Relaxed crystal structures

Ca(OH)I (C2/m), relaxed in r2SCAN+rVV10:
{"group": "C2/m", "cell": {"a": 11.887, "b": 4.136, "c": 7.067, "beta": 108.69}, "sites": [["Ca", "4i", 0.2084, 0, 0.2859], ["O", "4i", 0.3374, 0, 0.6106], ["H", "4i", 0.4213, 0, 0.6267], ["I", "4i", 0.0994, 0, 0.807]]}

CaNbOCl5 (P1), relaxed in r2SCAN+rVV10:
{"group": "P1", "cell": {"a": 6.573, "b": 6.806, "c": 6.909, "alpha": 54.38, "beta": 53.35, "gamma": 56.65}, "sites": [["Nb", "1a", 0.018, 0.042, 0.97], ["Ca", "1a", 0.4581, 0.4963, 0.525], ["O", "1a", 0.1249, 0.3068, 0.7854], ["Cl", "1a", 0.9174, 0.6082, 0.2302], ["Cl", "1a", 0.7873, 0.0656, 0.3898], ["Cl", "1a", 0.2242, 0.9419, 0.5972], ["Cl", "1a", 0.4181, 0.7636, 0.054], ["Cl", "1a", 0.5974, 0.2386, 0.942]]}

CaBiO2I (I4mm), relaxed in r2SCAN+rVV10:
{"group": "I4mm", "cell": {"a": 3.978, "c": 13.286}, "sites": [["Bi", "2a", 0, 0, 0.327], ["Ca", "2a", 0, 0, 0.664], ["I", "2a", 0, 0, 0.0136], ["O", "4b", 0, 0.5, 0.2509]]}

CaSbO2I (I4mm), relaxed in r2SCAN+rVV10:
{"group": "I4mm", "cell": {"a": 3.86, "c": 13.476}, "sites": [["Sb", "2a", 0, 0, 0.3126], ["Ca", "2a", 0, 0, 0.6496], ["I", "2a", 0, 0, 0.0105], ["O", "4b", 0, 0.5, 0.2449]]}

CaI2·H2O (Imm2), relaxed in r2SCAN+rVV10:
{"group": "Imm2", "cell": {"a": 9.51, "b": 4.178, "c": 6.495}, "sites": [["Ca", "2a", 0, 0, 0], ["O", "2b", 0, 0.5, 0.7734], ["I", "4c", 0.3041, 0, 0.7567], ["H", "4c", 0.4187, 0, 0.1812]]}

CaBiO2Br (I4mm), relaxed in r2SCAN+rVV10:
{"group": "I4mm", "cell": {"a": 3.902, "c": 12.652}, "sites": [["Bi", "2a", 0, 0, 0.338], ["Ca", "2a", 0, 0, 0.6608], ["Br", "2a", 0, 0, 0.0245], ["O", "4b", 0, 0.5, 0.2564]]}

CaBr2·H2O (Imm2), relaxed in r2SCAN+rVV10:
{"group": "Imm2", "cell": {"a": 8.873, "b": 3.942, "c": 5.922}, "sites": [["Ca", "2a", 0, 0, 0], ["O", "2b", 0, 0.5, 0.7431], ["Br", "4c", 0.3051, 0, 0.7481], ["H", "4c", 0.4132, 0, 0.1409]]}

CaI2·H2O (Imm2), relaxed in r2SCAN:
{"group": "Imm2", "cell": {"a": 9.17, "b": 4.239, "c": 7.387}, "sites": [["Ca", "2a", 0, 0, 0], ["O", "2b", 0, 0.5, 0.8151], ["I", "4c", 0.2842, 0, 0.6997], ["H", "4c", 0.4152, 0, 0.2354]]}
